Relaxed surfaces of Ge5Sn4Cs4 (I4mm)

Miller indices refer to the conventional cell with roughly a = 10.7 Å, c = 9.1 Å. A slab's termination, or an adsorbate's site, needn't be the most stable one. Unless it was free, the lattice is the bulk crystal's, which may come from another functional.

A (110) slab (8 Cs, 10 Ge and 8 Sn atoms), relaxed in r2SCAN+rVV10 with the first 10 atoms held:
26
Lattice="8.8125 0 0 -4.0123 7.8461 0 0 0 28.2405" pbc="T T F"
Sn 3.292 2.393 11.921
Sn 0.632 4.021 11.921
Ge 3.154 5.155 12.226
Cs 6.92 1.067 12.533
Cs -2.2 6.647 12.533
Cs 4.212 2.724 15.707
Cs 0.507 4.99 15.707
Ge 0.754 1.232 16.015
Sn 7.044 0.098 16.32
Sn -3.12 6.316 16.32
Cs 6.802 1.207 8.313
Cs -2.023 6.606 8.313
Sn 3.306 2.544 8.693
Sn 0.76 4.102 8.693
Ge 3.266 5.338 8.707
Ge 1.119 1.829 10.286
Ge 4.817 4.141 10.437
Ge 1.493 6.174 10.437
Ge 2.417 0.218 17.804
Ge -0.907 2.251 17.804
Ge 3.519 5.752 17.954
Sn 7.172 0.179 19.548
Ge 0.865 1.415 19.533
Sn -3.106 6.467 19.548
Cs 4.39 2.683 19.927
Cs 0.39 5.13 19.927

A (101) slab (8 Cs, 10 Ge and 8 Sn atoms), relaxed in r2SCAN+rVV10 with the first 9 atoms held:
26
Lattice="8.8125 0 0 -2.4001 8.4793 0 0 0 30.2916" pbc="T T F"
Cs 6.693 1.603 13.136
Ge 3.718 3.852 13.519
Sn 1.508 5.524 13.687
Cs 2.988 0.554 15.146
Cs 6.693 5.453 15.146
Ge 6.446 0.137 16.61
Ge 8.036 2.239 16.61
Cs 2.988 4.405 17.155
Sn -2.244 8.361 17.757
Cs 6.74 4.27 8.602
Ge 3.07 5.721 9.558
Ge 1.453 3.681 9.697
Cs -1.263 8.323 10.048
Sn 3.955 3.275 10.787
Ge 0.052 5.069 11.413
Ge 1.773 7.086 11.398
Sn 4.284 6.125 12.025
Sn 1.385 2.806 12.383
Ge 6.512 3.482 18.34
Ge 4.931 1.408 18.36
Sn 0.21 2.591 19.154
Sn 3.882 7.648 19.273
Cs -0.066 6.248 19.943
Ge 8.537 0.196 20.519
Sn 6.451 1.99 20.694
Cs 2.871 1.931 21.628

A (310) slab (16 Cs, 20 Ge and 16 Sn atoms), relaxed in r2SCAN+rVV10 with the first 30 atoms held:
52
Lattice="9.1979 0 0 -4.599 16.8091 0 0 0 32.2925" pbc="T T F"
Sn 5.438 9.388 12.373
Ge 7.753 2.528 12.771
Ge 3.154 10.919 12.798
Sn 0.839 4.059 13.196
Cs 0.077 12.999 13.494
Ge 3.154 8.418 13.632
Sn 5.438 12.177 13.768
Cs 4.676 4.333 14.017
Ge -2.073 10.085 14.465
Cs 4.676 15.838 14.914
Sn 5.438 7.993 15.163
Ge 3.154 11.753 15.299
Cs 0.077 7.172 15.437
Sn 0.839 16.112 15.735
Ge 3.154 9.252 16.133
Ge 3.154 0.834 16.16
Sn 5.438 10.783 16.557
Cs 0.077 2.914 16.856
Ge -1.445 15.142 16.994
Sn 5.438 2.092 17.13
Cs 0.077 11.057 17.379
Ge 7.125 0 17.827
Cs 4.676 5.752 18.275
Sn 0.839 14.717 18.524
Ge 3.154 1.667 18.661
Cs 4.676 13.896 18.798
Sn 0.839 6.026 19.097
Ge -1.445 7.557 19.522
Ge -1.445 15.975 19.494
Sn 5.438 0.697 19.919
Cs 4.701 2.322 8.175
Sn 0.641 2.618 8.908
Ge 7.554 4.141 9.557
Sn 0.715 5.393 10.216
Ge 7.638 1.637 10.323
Cs 4.59 6.367 10.327
Ge 2.412 3.344 10.998
Cs 0.092 8.861 11.56
Sn 0.777 1.215 11.731
Ge 7.764 5.058 12.003
Cs 4.604 0.641 12.325
Cs 4.604 9.445 19.967
Ge 7.764 5.027 20.29
Sn 0.777 8.87 20.561
Cs 0.092 1.224 20.732
Ge 2.412 6.741 21.295
Cs 4.59 3.718 21.965
Ge -1.56 8.448 21.97
Sn 0.715 4.693 22.076
Ge 7.554 5.944 22.735
Sn 0.641 7.468 23.385
Cs 4.701 7.763 24.118
